Relaxed point defects in Ra2Ga2Se5 (Pbca)

Each is one defect in a periodic cell, named by the atoms that it adds and removes. Nearby atoms may have rearranged, and its site needn't be the most stable one. Unless it was free, the lattice is the bulk crystal's, which may come from another functional.

Se in place of one Ra atom (Ga16Ra15Se41, charge +3, atomic moments summing to 0.6 μB), loosely relaxed in r2SCAN+rVV10:
72
Lattice="-12.2217 0 0 0 0 -13.1068 0 -13.5768 0" pbc="T T T"
Ra -6.086 -4.308 -12.801
Ra -12.125 -11.015 -12.722
Se -3.182 -10.827 -12.707
Se -2.79 -4.116 -12.749
Ga -3.279 -13.155 -12.586
Ga -2.665 -6.471 -12.482
Se -5.639 -0.539 -12.131
Se -9.226 -6.322 -11.681
Se -0.804 -7.746 -11.556
Se -9.306 -12.885 -11.486
Se -1.33 -0.342 -11.352
Se -4.762 -7.098 -11.288
Ga -7.102 -12.773 -10.489
Ga -11.432 -6.232 -10.542
Se -12.089 -4.01 -10.277
Se -6.165 -10.659 -10.209
Ra -9.137 -9.295 -10.183
Ra -9.121 -2.692 -10.077
Ra -2.865 -2.773 -9.563
Ra -3.046 -9.408 -9.462
Se -5.975 -3.795 -9.486
Se -12.161 -10.8 -9.223
Ga -0.855 -12.999 -9.059
Ga -5.3 -6.037 -9.117
Se -7.369 -0.344 -8.366
Se -10.936 -7.198 -8.311
Se -3.105 -13.016 -8.172
Se -6.942 -7.571 -8.192
Se -11.503 -1.035 -8.19
Se -3.102 -6.181 -8.078
Se -9.78 -11.067 -7.438
Ga -9.609 -13.432 -7.298
Ga -8.826 -6.402 -7.227
Se -8.946 -4.055 -6.965
Ra -0.001 -4.335 -6.85
Ra -6.455 -10.961 -6.784
Se -2.807 -2.698 -6.167
Ra -6.083 -2.594 -6.229
Se -3.48 -9.562 -6.08
Ra -12.142 -9.412 -5.916
Ga -3.537 -7.203 -5.901
Ga -2.651 -0.353 -5.932
Se -0.794 -12.687 -5.003
Se -9.284 -7.387 -5.047
Se -9.058 -0.46 -5.047
Se -5.392 -6.019 -4.893
Se -4.835 -13.214 -4.818
Se -1.4 -6.569 -4.814
Ga -11.295 -0.554 -4.064
Ga -7.131 -7.435 -4.028
Se -12.075 -2.749 -3.719
Ra -9.118 -4.065 -3.57
Se -6.538 -9.771 -3.541
Ra -2.94 -4.193 -3.069
Ra -3.052 -10.975 -3.019
Se -5.975 -2.882 -2.84
Se -0.081 -9.681 -2.668
Ga -5.096 -0.742 -2.662
Se -8.642 -10.674 -2.618
Ga -0.931 -7.525 -2.563
Se -10.715 -13.026 -1.876
Se -7.472 -6.438 -1.813
Se -11.537 -5.879 -1.732
Se -3.173 -7.383 -1.587
Se -2.891 -0.612 -1.638
Se -6.55 -12.941 -0.963
Ga -9.642 -7.01 -0.856
Se -9.248 -9.458 -0.626
Ga -8.917 -0.341 -0.56
Ra -12.198 -2.571 -0.377
Ra -5.947 -9.225 -0.259
Se -8.909 -2.673 -0.347

Se in place of one Ra atom (Ga16Ra15Se41, charge -1, atomic moments summing to 0.6 μB), relaxed in r2SCAN+rVV10:
72
Lattice="-12.2217 0 0 0 0 -13.1068 0 -13.5768 0" pbc="T T T"
Se -3.23 -10.874 -12.762
Ra -6.135 -4.199 -12.768
Se -2.857 -4.076 -12.79
Ga -3.384 -13.193 -12.469
Ga -2.713 -6.421 -12.546
Se -11.504 -9.849 -12.383
Se -9.12 -12.955 -11.492
Se -9.149 -6.25 -11.5
Se -5.285 -0.868 -11.531
Se -0.858 -7.546 -11.436
Se -4.847 -7.118 -11.441
Se -1.307 -0.333 -11.354
Ga -6.897 -12.954 -10.53
Ga -11.37 -6.082 -10.507
Se -12.117 -3.872 -10.277
Se -6.198 -10.727 -10.205
Ra -9.113 -2.572 -10.053
Ra -9.279 -9.547 -10.021
Ra -3.106 -9.478 -9.684
Ra -3.014 -2.619 -9.627
Se -0.134 -10.705 -9.382
Se -6.039 -3.915 -9.42
Ga -0.85 -12.908 -9.177
Ga -5.306 -6.138 -9.185
Se -10.892 -7.078 -8.287
Se -7.402 -0.326 -8.253
Se -6.903 -7.665 -8.185
Se -3.071 -6.192 -8.2
Se -11.431 -0.856 -8.161
Se -3.082 -12.995 -8.124
Ga -8.734 -6.443 -7.178
Ga -9.564 -13.275 -7.15
Ra -6.096 -11.031 -6.865
Se -9.407 -10.924 -6.888
Ra -12.189 -4.166 -6.913
Se -8.906 -4.098 -6.893
Ra -0.034 -9.355 -6.282
Se -3.303 -9.485 -6.205
Se -2.814 -2.707 -6.206
Ra -6.087 -2.568 -6.197
Ga -3.446 -7.141 -5.976
Ga -2.642 -0.356 -5.918
Se -0.752 -12.757 -4.96
Se -9.127 -7.425 -4.974
Se -5.313 -5.962 -4.953
Se -1.3 -6.44 -4.892
Se -9.158 -0.667 -4.94
Se -4.773 -13.265 -4.786
Ga -6.9 -7.525 -3.978
Ga -11.376 -0.667 -3.854
Se -12.116 -2.898 -3.687
Ra -9.24 -11.043 -3.554
Se -6.185 -9.737 -3.645
Ra -9.108 -4.201 -3.482
Ra -2.99 -4.181 -3.079
Ra -2.926 -11.001 -2.953
Se -12.22 -9.627 -3.024
Se -6.025 -2.921 -2.859
Ga -0.782 -7.478 -2.666
Ga -5.294 -0.697 -2.569
Se -10.989 -13.176 -1.663
Se -7.401 -6.566 -1.699
Se -6.946 -12.773 -1.607
Se -3.019 -7.406 -1.645
Se -11.469 -5.894 -1.594
Se -3.073 -0.651 -1.578
Ga -9.582 -7.028 -0.638
Ga -8.862 -0.336 -0.618
Se -9.518 -9.441 -0.531
Se -8.98 -2.7 -0.352
Ra -0.038 -2.489 -0.352
Ra -6.121 -9.53 -0.282

Se in place of one Ra atom (Ga16Ra15Se41, charge -3, atomic moments summing to 0.6 μB), loosely relaxed in r2SCAN+rVV10:
72
Lattice="-12.2217 0 0 0 0 -13.1068 0 -13.5768 0" pbc="T T T"
Ra -0.009 -11.054 -12.784
Se -3.361 -10.908 -12.826
Ra -6.179 -4.236 -12.761
Se -2.903 -4.09 -12.746
Ga -3.494 -13.253 -12.521
Ga -2.759 -6.442 -12.476
Se -9.186 -13.012 -11.504
Se -0.867 -7.638 -11.548
Se -5.313 -0.87 -11.45
Se -4.908 -7.129 -11.404
Se -9.272 -6.09 -11.356
Se -1.341 -0.317 -11.389
Ga -6.958 -12.912 -10.489
Ga -11.531 -6.116 -10.461
Se -6.237 -10.699 -10.206
Se -12.21 -3.875 -10.23
Ra -9.237 -9.374 -9.973
Ra -9.16 -2.623 -10.038
Ra -3.136 -9.447 -9.672
Ra -3.036 -2.626 -9.61
Se -0.121 -10.691 -9.421
Se -6.045 -3.911 -9.412
Ga -0.818 -12.908 -9.14
Ga -5.309 -6.132 -9.141
Se -2.971 -6.198 -8.385
Se -7.379 -0.365 -8.273
Se -3.05 -13 -8.151
Se -11.072 -7.121 -8.249
Se -11.454 -0.884 -8.153
Se -6.962 -7.595 -8.107
Ga -9.537 -13.3 -7.171
Ga -8.909 -6.438 -7.156
Se -9.385 -10.98 -7.026
Se -8.981 -4.079 -6.952
Ra -0.006 -4.235 -6.87
Ra -6.198 -10.925 -6.653
Se -3.093 -9.486 -6.373
Se -2.818 -2.756 -6.259
Ra -6.125 -2.643 -6.194
Ga -3.241 -7.108 -6.094
Ra -12.006 -9.507 -5.972
Ga -2.621 -0.418 -5.954
Se -5.027 -5.736 -5.245
Se -9.383 -7.388 -5.001
Se -9.166 -0.724 -4.99
Se -4.763 -13.401 -4.853
Se -0.804 -12.753 -4.946
Se -1.173 -6.526 -4.806
Se -5.701 -8.727 -4.117
Ga -7.103 -6.793 -4.11
Ga -11.356 -0.649 -3.956
Se -12.195 -2.86 -3.712
Ra -9.207 -4.19 -3.475
Se -6.736 -10.738 -3.317
Ra -3.226 -10.954 -3.138
Ra -2.988 -4.227 -3.113
Se -6.038 -3.018 -2.857
Se -0.167 -9.702 -2.71
Ga -5.314 -0.792 -2.585
Ga -0.87 -7.499 -2.51
Se -10.922 -13.287 -1.738
Se -3.14 -7.348 -1.589
Se -7.592 -6.462 -1.591
Se -3.064 -0.666 -1.608
Se -6.896 -12.964 -1.46
Se -11.522 -5.908 -1.526
Ga -8.866 -0.451 -0.626
Ga -9.674 -7.088 -0.454
Ra -6.298 -9.391 -0.441
Ra -0.076 -2.578 -0.369
Se -9.045 -2.799 -0.309
Se -9.532 -9.41 -0.155

Se in place of one Ga atom (Ga15Ra16Se41, charge +1), loosely relaxed in r2SCAN+rVV10:
72
Lattice="-12.2217 0 0 0 0 -13.1068 0 -13.5768 0" pbc="T T T"
Se -3.265 -10.888 -12.78
Ra -6.092 -4.236 -12.773
Se -2.814 -4.088 -12.755
Ra -12.217 -10.992 -12.74
Ga -3.418 -13.234 -12.548
Ga -2.662 -6.433 -12.486
Se -5.289 -0.852 -11.585
Se -9.12 -12.958 -11.486
Se -0.782 -7.625 -11.514
Se -9.157 -6.149 -11.502
Se -4.804 -7.098 -11.381
Se -1.293 -0.302 -11.407
Ga -6.838 -12.863 -10.597
Ga -11.4 -6.095 -10.526
Se -6.177 -10.637 -10.276
Se -12.119 -3.876 -10.242
Ra -9.196 -9.364 -10.073
Ra -9.1 -2.583 -10.003
Ra -3.065 -9.382 -9.632
Ra -3.007 -2.609 -9.632
Se -0.043 -10.724 -9.354
Se -6.031 -3.891 -9.42
Ga -0.92 -12.892 -9.162
Ga -5.296 -6.105 -9.154
Se -10.915 -7.104 -8.287
Se -7.083 -0.312 -8.335
Se -3.143 -12.942 -8.18
Se -6.909 -7.624 -8.156
Se -3.064 -6.156 -8.149
Se -11.68 -0.961 -8.118
Se -9.551 -13.239 -7.23
Ga -8.778 -6.431 -7.18
Ra -6.035 -10.966 -6.917
Ra -0.024 -4.266 -6.901
Se -8.956 -4.088 -6.863
Se -9.353 -10.845 -6.812
Se -3.266 -9.475 -6.213
Ra -0.04 -9.324 -6.185
Ra -6.07 -2.668 -6.202
Se -2.813 -2.692 -6.209
Ga -2.733 -0.345 -5.971
Ga -3.439 -7.13 -5.94
Se -0.851 -12.705 -5.009
Se -9.143 -7.479 -4.992
Se -9.233 -0.496 -4.969
Se -5.312 -5.956 -4.946
Se -4.861 -13.289 -4.842
Se -1.304 -6.476 -4.807
Ga -6.904 -7.499 -3.973
Ga -11.555 -0.638 -3.93
Se -6.179 -9.712 -3.708
Se -12.113 -2.891 -3.713
Ra -9.126 -4.264 -3.468
Ra -9.221 -10.868 -3.372
Ra -3.118 -10.975 -3.069
Ra -3.019 -4.169 -3.05
Se -6.064 -2.906 -2.86
Se -0.105 -9.689 -2.837
Ga -0.839 -7.475 -2.569
Ga -5.306 -0.699 -2.6
Se -10.903 -13.28 -1.729
Se -7.407 -6.515 -1.732
Se -3.05 -0.633 -1.65
Se -6.919 -12.74 -1.626
Se -3.069 -7.4 -1.587
Se -11.435 -5.957 -1.585
Ga -9.554 -7.13 -0.595
Ga -8.738 -0.375 -0.59
Ra -6.084 -9.363 -0.35
Se -9.39 -9.473 -0.303
Se -8.933 -2.711 -0.319
Ra -12.212 -2.605 -0.335

Ra in place of one Se atom (Ga16Ra17Se39, charge +2), relaxed in r2SCAN+rVV10:
72
Lattice="-12.2217 0 0 0 0 -13.1068 0 -13.5768 0" pbc="T T T"
Ra -0.257 -10.572 -13.093
Se -8.865 -2.421 -12.952
Se -3.411 -10.962 -12.824
Se -2.802 -4.102 -12.763
Ga -3.376 -13.304 -12.664
Ra -6.068 -4.188 -12.749
Ga -2.68 -6.437 -12.486
Se -9.224 -6.133 -11.577
Se -5.119 -0.944 -11.578
Se -0.843 -7.612 -11.409
Se -4.826 -7.111 -11.392
Se -1.24 -0.26 -11.43
Ga -6.918 -12.922 -11.347
Ra -10.263 -13.121 -10.856
Se -6.377 -10.789 -10.46
Ga -11.453 -6.079 -10.508
Se -12.154 -3.868 -10.212
Ra -9.155 -9.091 -10.002
Ra -3.198 -9.483 -9.692
Ra -9.012 -3.3 -9.688
Se -0.062 -10.725 -9.616
Ra -2.927 -2.616 -9.593
Se -5.887 -3.922 -9.355
Ga -0.992 -12.866 -9.124
Ga -5.185 -6.145 -9.124
Se -7.751 -0.385 -8.667
Se -10.87 -6.932 -8.226
Se -2.966 -6.24 -8.166
Se -3.117 -12.941 -8.098
Se -6.835 -7.631 -8.085
Se -11.56 -0.843 -8.142
Ga -9.598 -13.289 -7.142
Ra -6.186 -11.107 -7.059
Se -9.466 -10.923 -6.987
Ga -8.695 -6.469 -7.009
Ra -12.193 -4.151 -6.772
Se -8.864 -4.14 -6.567
Ra -0.067 -9.329 -6.382
Se -3.357 -9.522 -6.301
Se -2.82 -2.694 -6.174
Ra -6.118 -2.455 -6.249
Ga -3.496 -7.176 -5.976
Ga -2.599 -0.364 -5.881
Se -5.308 -5.923 -4.965
Se -4.766 -13.251 -4.893
Se -0.728 -12.716 -4.918
Se -9.183 -7.451 -4.87
Se -1.33 -6.482 -4.876
Se -9.162 -0.587 -4.91
Ga -6.903 -7.467 -3.991
Se -6.194 -9.687 -3.804
Ga -11.354 -0.61 -3.793
Se -12.099 -2.828 -3.591
Ra -9.205 -10.936 -3.534
Ra -9.091 -4.122 -3.283
Ra -3.135 -10.925 -3.18
Se -0.062 -9.647 -3.096
Ra -3.009 -4.207 -3.058
Se -6.014 -2.869 -2.839
Ga -0.794 -7.448 -2.69
Ga -5.127 -0.707 -2.666
Se -6.672 -12.647 -1.795
Se -7.405 -6.511 -1.702
Se -2.87 -0.636 -1.742
Se -2.976 -7.487 -1.572
Se -11.421 -6.015 -1.552
Se -10.641 -13.185 -1.416
Ga -9.534 -7.229 -0.639
Ra -6.092 -9.326 -0.451
Ga -8.252 -0.178 -0.39
Se -9.374 -9.583 -0.264
Ra -12.172 -2.655 -0.315

Ra in place of one Se atom (Ga16Ra17Se39, charge +4), relaxed in r2SCAN+rVV10:
72
Lattice="-12.2217 0 0 0 0 -13.1068 0 -13.5768 0" pbc="T T T"
Ra -0.153 -10.867 -12.915
Se -3.348 -10.92 -12.822
Se -2.892 -4.046 -12.813
Se -8.892 -2.275 -12.801
Ra -6.183 -4.217 -12.658
Ga -3.36 -13.253 -12.64
Ga -2.726 -6.388 -12.486
Se -1.222 -0.319 -11.583
Ra -8.448 -12.839 -11.549
Se -0.884 -7.629 -11.504
Se -9.251 -6.175 -11.482
Se -5.185 -0.802 -11.519
Se -4.851 -7.014 -11.305
Ga -11.52 -6.146 -10.485
Se -6.144 -10.776 -10.156
Se -0.001 -3.931 -10.239
Ra -9.158 -9.1 -9.881
Ra -9.131 -3.168 -9.683
Ra -2.965 -2.644 -9.669
Ga -5.369 -12.971 -9.601
Se -0.065 -10.62 -9.552
Ra -3.121 -9.291 -9.583
Ga -0.789 -12.823 -9.438
Se -5.981 -3.826 -9.329
Ga -5.258 -6.033 -9.059
Se -11.236 -0.703 -8.634
Se -7.379 -0.351 -8.465
Se -3.179 -12.836 -8.266
Se -10.985 -7.017 -8.199
Se -3.049 -6.119 -8.061
Se -6.877 -7.544 -8.046
Ga -9.607 -13.11 -7.276
Ga -8.808 -6.485 -7.034
Se -9.475 -10.803 -6.943
Ra -0.149 -4.193 -6.857
Ra -6.239 -10.762 -6.76
Se -9.046 -4.173 -6.631
Se -3.36 -9.41 -6.179
Ra -0.093 -9.321 -6.234
Se -3 -2.682 -6.245
Ra -6.282 -2.549 -6.172
Ga -3.501 -7.069 -5.858
Ga -2.821 -0.383 -5.929
Se -0.869 -12.775 -5.187
Se -9.3 -0.635 -5.167
Se -4.952 -13.216 -4.905
Se -9.182 -7.571 -4.896
Se -5.421 -5.884 -4.887
Se -1.353 -6.435 -4.741
Ga -11.516 -0.754 -4.142
Ga -6.944 -7.481 -3.891
Se -0.049 -2.939 -3.711
Se -6.211 -9.68 -3.583
Ra -9.252 -10.951 -3.507
Ra -9.379 -4.497 -3.437
Ra -3.121 -10.941 -3.146
Ra -3.167 -4.147 -3.061
Se -0.093 -9.709 -2.913
Se -6.702 -2.478 -2.713
Ga -0.904 -7.516 -2.57
Ga -5.302 -0.474 -2.638
Se -10.674 -13.554 -1.893
Se -3.103 -0.694 -1.739
Se -3.122 -7.406 -1.57
Se -7.487 -6.519 -1.63
Ga -8.408 -0.973 -1.638
Se -6.914 -12.625 -1.515
Se -11.48 -6.136 -1.441
Ga -9.567 -7.299 -0.51
Ra -6.024 -9.236 -0.307
Ra -12.139 -2.767 -0.334
Se -9.316 -9.692 -0.144

Ra in place of one Se atom (Ga16Ra17Se39, charge -2), relaxed in r2SCAN+rVV10:
72
Lattice="-12.2217 0 0 0 0 -13.1068 0 -13.5768 0" pbc="T T T"
Ra -0.046 -10.801 -12.988
Se -8.967 -2.281 -13.005
Se -3.264 -10.949 -12.941
Se -2.866 -4.009 -12.85
Ga -3.1 -13.32 -12.666
Ra -6.15 -4.051 -12.727
Ga -2.693 -6.338 -12.597
Se -9.259 -6.046 -11.68
Se -4.931 -0.933 -11.713
Se -0.888 -7.566 -11.607
Se -4.824 -7.076 -11.458
Se -1.067 -0.121 -11.336
Ga -6.932 -13.105 -11.226
Ga -11.499 -6.095 -10.599
Se -6.316 -10.803 -10.443
Se -12.182 -3.895 -10.269
Ra -9.014 -8.961 -10.155
Ra -10.123 -12.791 -10.086
Se -12.048 -10.168 -9.771
Ra -3.104 -9.565 -9.798
Ra -9.017 -3.182 -9.729
Ra -2.877 -2.428 -9.649
Se -5.842 -3.903 -9.342
Ga -5.143 -6.13 -9.19
Ga -0.862 -12.647 -8.457
Se -10.794 -6.92 -8.299
Se -7.489 -0.516 -8.315
Se -3.518 -12.982 -8.203
Se -2.934 -6.299 -8.217
Se -6.78 -7.602 -8.095
Se -11.173 -1.355 -7.938
Ra -6.194 -11.135 -7.088
Ga -8.654 -6.463 -7.027
Se -9.511 -11.283 -6.929
Ga -9.399 -0.153 -6.862
Ra -12.214 -4.247 -6.836
Ra -12.16 -9.389 -6.469
Se -8.853 -4.175 -6.537
Se -3.286 -9.581 -6.361
Se -2.849 -2.695 -6.245
Ra -6.09 -2.559 -6.159
Ga -3.445 -7.241 -6.024
Ga -2.921 -0.323 -6.049
Se -0.897 -12.789 -5.268
Se -5.274 -5.989 -5.011
Se -9.155 -7.57 -4.942
Se -1.319 -6.543 -4.918
Se -4.967 -13.266 -4.789
Se -9.18 -0.76 -4.582
Ga -6.896 -7.501 -4.01
Ga -11.633 -0.665 -3.941
Se -6.162 -9.713 -3.801
Se -12.208 -2.948 -3.695
Ra -9.164 -11.128 -3.467
Ra -3.05 -11.021 -3.234
Ra -9.137 -3.973 -3.204
Se -0.03 -9.67 -3.065
Ra -3.024 -4.184 -3.111
Se -6.019 -2.856 -2.766
Ga -0.805 -7.488 -2.71
Ga -5.263 -0.623 -2.473
Se -11.237 -13.206 -1.843
Se -7.357 -6.454 -1.77
Se -2.891 -0.617 -1.847
Se -3.03 -7.409 -1.679
Se -11.438 -5.978 -1.654
Se -6.801 -12.647 -1.467
Ga -9.523 -7.154 -0.76
Ra -6.027 -9.39 -0.46
Se -9.322 -9.478 -0.393
Ra -12.218 -2.444 -0.327
Ga -8.865 -13.329 -0.051

Ra in place of one Se atom (Ga16Ra17Se39, charge -4), relaxed in r2SCAN+rVV10:
72
Lattice="-12.2217 0 0 0 0 -13.1068 0 -13.5768 0" pbc="T T T"
Se -9.143 -10.141 -13.051
Ra -0.06 -10.678 -12.953
Se -3.285 -10.957 -12.928
Ra -6.181 -4.164 -12.751
Se -2.94 -3.986 -12.776
Ga -3.104 -13.323 -12.674
Ga -2.742 -6.326 -12.62
Se -9.322 -6.167 -11.752
Se -4.93 -0.941 -11.721
Se -0.957 -7.547 -11.582
Se -4.867 -7.092 -11.428
Se -1.066 -0.097 -11.351
Ga -6.901 -13.043 -11.265
Ga -11.46 -6.095 -10.671
Se -6.221 -10.791 -10.33
Se -12.208 -3.907 -10.279
Ra -10.058 -12.687 -10.157
Ra -8.976 -8.931 -10.072
Ra -3.113 -9.531 -9.764
Ra -9.04 -3.246 -9.772
Se -12.09 -10.14 -9.689
Ra -2.886 -2.412 -9.645
Se -5.857 -3.885 -9.336
Ga -5.167 -6.117 -9.188
Ga -0.846 -12.638 -8.527
Se -10.803 -6.876 -8.255
Se -2.945 -6.26 -8.252
Se -7.482 -0.511 -8.325
Se -3.532 -12.956 -8.209
Se -6.762 -7.567 -8.013
Se -11.115 -1.313 -7.991
Ra -6.188 -11.138 -7.031
Ga -8.673 -6.448 -6.966
Se -9.498 -11.233 -6.895
Ga -9.369 -0.109 -6.868
Ra -12.213 -4.189 -6.845
Se -8.864 -4.15 -6.498
Se -3.28 -9.553 -6.356
Ra -12.141 -9.328 -6.403
Se -2.852 -2.655 -6.24
Ga -3.447 -7.201 -6.062
Ra -6.102 -2.546 -6.133
Ga -2.907 -0.279 -6.062
Se -0.898 -12.689 -5.299
Se -1.36 -6.513 -4.962
Se -5.227 -5.945 -5.016
Se -9.106 -7.536 -4.86
Se -4.944 -13.26 -4.773
Se -9.125 -0.684 -4.577
Ga -11.582 -0.551 -3.993
Ga -6.792 -7.456 -3.908
Se -6.141 -9.72 -3.798
Se -12.158 -2.808 -3.778
Ra -9.17 -11.033 -3.324
Ra -3.038 -10.983 -3.213
Ra -9.206 -4.186 -3.105
Ra -2.927 -4.169 -3.062
Se -0.049 -9.496 -2.985
Se -6.013 -2.908 -2.782
Ga -0.944 -7.319 -2.654
Ga -5.294 -0.667 -2.469
Se -11.285 -13.139 -1.852
Se -2.908 -0.611 -1.862
Se -3.191 -7.418 -1.674
Se -7.187 -6.538 -1.721
Se -12.004 -5.562 -1.644
Se -6.817 -12.711 -1.451
Ga -9.811 -7.572 -1.04
Ra -6.073 -9.423 -0.411
Ra -0.043 -2.434 -0.371
Ga -8.939 -13.544 -0.073
Se -8.997 -2.538 -0.006

Ra in place of one Se atom (Ga16Ra17Se39, charge +3, atomic moments summing to 0.6 μB), relaxed in r2SCAN+rVV10:
72
Lattice="-12.2217 0 0 0 0 -13.1068 0 -13.5768 0" pbc="T T T"
Ra -0.143 -10.936 -12.944
Se -3.342 -10.921 -12.83
Se -2.875 -4.056 -12.814
Se -8.866 -2.297 -12.839
Ra -6.146 -4.202 -12.653
Ga -3.367 -13.263 -12.591
Ga -2.715 -6.4 -12.484
Ra -8.39 -12.802 -11.628
Se -1.207 -0.319 -11.556
Se -0.877 -7.666 -11.526
Se -9.262 -6.186 -11.488
Se -5.219 -0.782 -11.504
Se -4.831 -7.03 -11.298
Ga -11.534 -6.169 -10.495
Se -0.044 -3.965 -10.252
Se -6.204 -10.75 -10.212
Ra -9.166 -9.125 -9.873
Ra -9.188 -3.174 -9.706
Ra -2.971 -2.583 -9.658
Se -12.173 -10.683 -9.623
Ra -3.096 -9.381 -9.62
Ga -5.441 -12.991 -9.456
Ga -0.731 -12.874 -9.329
Se -5.994 -3.828 -9.332
Ga -5.252 -6.035 -9.058
Se -7.681 -0.393 -8.54
Se -11.403 -0.872 -8.381
Se -2.97 -12.84 -8.253
Se -10.988 -7.004 -8.196
Se -3.04 -6.137 -8.08
Se -6.888 -7.533 -8.047
Ga -9.667 -13.225 -7.231
Ga -8.808 -6.458 -7.042
Se -9.52 -10.893 -6.922
Ra -0.153 -4.163 -6.859
Ra -6.277 -10.788 -6.822
Se -9.036 -4.144 -6.642
Ra -0.098 -9.35 -6.276
Se -3.38 -9.413 -6.202
Se -3.001 -2.652 -6.228
Ra -6.304 -2.444 -6.233
Ga -2.733 -0.337 -5.985
Ga -3.503 -7.068 -5.873
Se -9.292 -0.648 -5.058
Se -0.845 -12.749 -5.045
Se -4.893 -13.179 -4.947
Se -9.194 -7.539 -4.903
Se -5.419 -5.862 -4.909
Se -1.355 -6.434 -4.758
Ga -11.506 -0.739 -4.049
Ga -6.948 -7.456 -3.909
Se -0.05 -2.932 -3.676
Se -6.228 -9.662 -3.613
Ra -9.264 -10.949 -3.522
Ra -9.355 -4.445 -3.452
Ra -3.133 -10.903 -3.142
Ra -3.173 -4.126 -3.071
Se -0.098 -9.685 -2.931
Se -6.642 -2.469 -2.739
Ga -5.25 -0.453 -2.689
Ga -0.899 -7.496 -2.58
Se -10.645 -13.531 -1.812
Ga -8.362 -0.971 -1.657
Se -3.083 -0.668 -1.722
Se -6.883 -12.615 -1.575
Se -3.122 -7.394 -1.581
Se -7.486 -6.496 -1.642
Se -11.475 -6.106 -1.462
Ga -9.573 -7.284 -0.529
Ra -6.028 -9.229 -0.31
Ra -12.143 -2.741 -0.314
Se -9.33 -9.671 -0.172

Ra in place of one Se atom (Ga16Ra17Se39, charge +1, atomic moments summing to 0.6 μB), relaxed in r2SCAN+rVV10:
72
Lattice="-12.2217 0 0 0 0 -13.1068 0 -13.5768 0" pbc="T T T"
Ra -0.201 -10.725 -13.066
Se -8.858 -2.319 -12.917
Se -3.364 -10.954 -12.832
Ra -6.076 -4.134 -12.762
Se -2.789 -4.093 -12.789
Ga -3.284 -13.305 -12.678
Ga -2.684 -6.43 -12.513
Se -9.234 -6.139 -11.579
Se -5.004 -0.954 -11.613
Se -0.84 -7.64 -11.478
Se -4.832 -7.086 -11.408
Se -1.124 -0.247 -11.437
Ga -6.845 -12.972 -11.233
Ra -10.079 -13.027 -10.689
Ga -11.475 -6.111 -10.527
Se -6.318 -10.76 -10.406
Se -12.157 -3.899 -10.225
Ra -9.122 -9.074 -9.998
Ra -3.187 -9.47 -9.704
Ra -9.019 -3.284 -9.707
Se -0.054 -10.705 -9.583
Ra -2.903 -2.603 -9.631
Se -5.88 -3.902 -9.36
Ga -0.95 -12.871 -9.128
Ga -5.192 -6.13 -9.136
Se -7.705 -0.44 -8.502
Se -3.131 -12.944 -8.198
Se -10.89 -6.961 -8.232
Se -2.976 -6.242 -8.171
Se -6.847 -7.601 -8.078
Se -11.543 -0.873 -8.129
Ga -9.581 -13.365 -7.045
Ra -6.197 -11.106 -7.047
Se -9.479 -10.981 -6.983
Ga -8.723 -6.462 -7.003
Ra -12.219 -4.171 -6.788
Se -8.896 -4.136 -6.569
Se -3.354 -9.525 -6.307
Ra -0.054 -9.353 -6.347
Se -2.843 -2.69 -6.228
Ra -6.129 -2.485 -6.226
Ga -3.495 -7.18 -5.977
Ga -2.658 -0.35 -5.97
Se -0.802 -12.713 -5.027
Se -5.309 -5.92 -4.973
Se -4.793 -13.261 -4.915
Se -9.195 -7.45 -4.867
Se -1.333 -6.501 -4.877
Se -9.225 -0.649 -4.837
Ga -6.912 -7.456 -3.988
Se -6.204 -9.674 -3.798
Ga -11.493 -0.604 -3.795
Se -12.156 -2.873 -3.64
Ra -9.2 -11.012 -3.515
Ra -9.109 -4.059 -3.268
Ra -3.145 -10.945 -3.187
Ra -3.006 -4.191 -3.078
Se -0.07 -9.66 -3.047
Se -6.007 -2.856 -2.831
Ga -0.807 -7.459 -2.673
Ga -5.128 -0.683 -2.651
Se -2.837 -0.623 -1.784
Se -6.64 -12.635 -1.75
Se -7.407 -6.495 -1.705
Se -10.837 -13.237 -1.59
Se -3.013 -7.45 -1.604
Se -11.416 -6.013 -1.576
Ga -9.538 -7.228 -0.649
Ra -6.081 -9.347 -0.439
Ga -8.373 -13.546 -0.308
Se -9.368 -9.581 -0.265
Ra -12.129 -2.633 -0.336
